Relaxed structures: HfFe2B2

One point defect at a time was put into HfFe2B2: B vacancy; Fe vacancy; O interstitial. The perfect cell has 40 atoms. Its lattice was held, and the atoms relaxed.

HfFe2B2 (I4/mmm), spin-polarized, relaxed in r2SCAN (VASP):
{"group": "I4/mmm", "cell": {"a": 3.367, "c": 9.166}, "sites": [["B", "4e", 0, 0, 0.4017], ["Fe", "4d", 0, 0.5, 0.25], ["Hf", "2a", 0, 0, 0]]}

A neutral B vacancy in HfFe2B2 (I4/mmm), 40-atom cell, spin-polarized, relaxed in r2SCAN (VASP):
{"group": "I4mm", "cell": {"a": 6.735, "c": 18.333}, "sites": [["B", "2a", 0, 0, 0.3078], ["B", "2a", 0, 0, 0.701], ["B", "2a", 0, 0, 0.7983], ["B", "4b", 0, 0.5, 0.2018], ["B", "4b", 0, 0.5, 0.2997], ["B", "8c", 0.2498, 0.2498, 0.4506], ["B", "8c", 0.2499, 0.2499, 0.0483], ["Fe", "8d", 0, 0.2489, 0.8746], ["Fe", "8d", 0, 0.2499, 0.6247], ["Fe", "8d", 0, 0.2507, 0.1246], ["Fe", "8d", 0, 0.2523, 0.3757], ["Hf", "2a", 0, 0, 0.4996], ["Hf", "2a", 0, 0, 0.9999], ["Hf", "4b", 0, 0.5, 0.4994], ["Hf", "8c", 0.2498, 0.2498, 0.2499]]}

A neutral B vacancy in HfFe2B2 (I4/mmm), 40-atom cell, spin-polarized, relaxed in PBEsol (VASP):
{"group": "I4mm", "cell": {"a": 6.739, "c": 17.782}, "sites": [["B", "2a", 0, 0, 0.3105], ["B", "2a", 0, 0, 0.6971], ["B", "2a", 0, 0, 0.8008], ["B", "4b", 0, 0.5, 0.1982], ["B", "4b", 0, 0.5, 0.302], ["B", "8c", 0.2487, 0.2487, 0.5512], ["B", "8c", 0.2497, 0.2497, 0.4477], ["Fe", "8d", 0, 0.2461, 0.1247], ["Fe", "8d", 0, 0.2491, 0.8745], ["Fe", "8d", 0, 0.2519, 0.6248], ["Fe", "8d", 0, 0.2521, 0.3755], ["Hf", "2a", 0, 0, 0.4999], ["Hf", "2a", 0, 0, 0.9994], ["Hf", "4b", 0, 0.5, 0.4997], ["Hf", "8c", 0.25, 0.25, 0.7502]]}

A neutral Fe vacancy in HfFe2B2 (I4/mmm), 40-atom cell, spin-polarized, relaxed in r2SCAN (VASP):
{"group": "I-4m2", "cell": {"a": 6.735, "c": 18.333}, "sites": [["B", "8i", 0, 0.2499, 0.1738], ["B", "8i", 0, 0.2519, 0.6734], ["B", "8i", 0, 0.2523, 0.574], ["B", "8i", 0, 0.258, 0.0773], ["Fe", "2b", 0, 0, 0.5], ["Fe", "2c", 0, 0.5, 0.25], ["Fe", "2d", 0, 0.5, 0.75], ["Fe", "4e", 0, 0, 0.2505], ["Fe", "4f", 0, 0.5, 0.0007], ["Fe", "8g", 0.2389, 0.2389, 0], ["Fe", "8h", 0.2499, 0.2501, 0.75], ["Hf", "8i", 0, 0.2483, 0.8759], ["Hf", "8i", 0, 0.2497, 0.3757]]}

A neutral Fe vacancy in HfFe2B2 (I4/mmm), 40-atom cell, spin-polarized, relaxed in PBEsol (VASP):
{"group": "I-4m2", "cell": {"a": 6.739, "c": 17.782}, "sites": [["B", "8i", 0, 0.2486, 0.1773], ["B", "8i", 0, 0.251, 0.5683], ["B", "8i", 0, 0.2525, 0.6763], ["B", "8i", 0, 0.2594, 0.0766], ["Fe", "2b", 0, 0, 0.5], ["Fe", "2c", 0, 0.5, 0.25], ["Fe", "2d", 0, 0.5, 0.75], ["Fe", "4e", 0, 0, 0.2513], ["Fe", "4f", 0, 0.5, 0.0021], ["Fe", "8g", 0.231, 0.231, 0], ["Fe", "8h", 0.2496, 0.2504, 0.75], ["Hf", "8i", 0, 0.2475, 0.3763], ["Hf", "8i", 0, 0.2492, 0.8754]]}

A neutral O interstitial in HfFe2B2 (I4/mmm), 40-atom cell, spin-polarized, relaxed in r2SCAN (VASP):
{"group": "I4mm", "cell": {"a": 6.735, "c": 18.333}, "sites": [["B", "2a", 0, 0, 0.2009], ["B", "2a", 0, 0, 0.2984], ["B", "2a", 0, 0, 0.697], ["B", "2a", 0, 0, 0.7894], ["B", "4b", 0, 0.5, 0.2013], ["B", "4b", 0, 0.5, 0.2983], ["B", "8c", 0.2395, 0.2395, 0.4519], ["B", "8c", 0.248, 0.248, 0.5488], ["Fe", "8d", 0, 0.2486, 0.3746], ["Fe", "8d", 0, 0.2507, 0.6248], ["Fe", "8d", 0, 0.2527, 0.126], ["Fe", "8d", 0, 0.2587, 0.8726], ["Hf", "2a", 0, 0, 0.0128], ["Hf", "2a", 0, 0, 0.5016], ["Hf", "4b", 0, 0.5, 0.0006], ["Hf", "8c", 0.2497, 0.2497, 0.2495], ["O", "2a", 0, 0, 0.9078]]}

A neutral O interstitial in HfFe2B2 (I4/mmm), 40-atom cell, spin-polarized, relaxed in PBEsol (VASP):
{"group": "I4mm", "cell": {"a": 6.739, "c": 17.782}, "sites": [["B", "2a", 0, 0, 0.1951], ["B", "2a", 0, 0, 0.3021], ["B", "2a", 0, 0, 0.6941], ["B", "2a", 0, 0, 0.7925], ["B", "4b", 0, 0.5, 0.1989], ["B", "4b", 0, 0.5, 0.3022], ["B", "8c", 0.2407, 0.2407, 0.4474], ["B", "8c", 0.2476, 0.2476, 0.5526], ["Fe", "8d", 0, 0.2493, 0.3743], ["Fe", "8d", 0, 0.2511, 0.6251], ["Fe", "8d", 0, 0.2555, 0.8735], ["Fe", "8d", 0, 0.2559, 0.1256], ["Hf", "2a", 0, 0, 0.0149], ["Hf", "2a", 0, 0, 0.5009], ["Hf", "4b", 0, 0.5, 0.4991], ["Hf", "8c", 0.2491, 0.2491, 0.25], ["O", "2a", 0, 0, 0.9064]]}
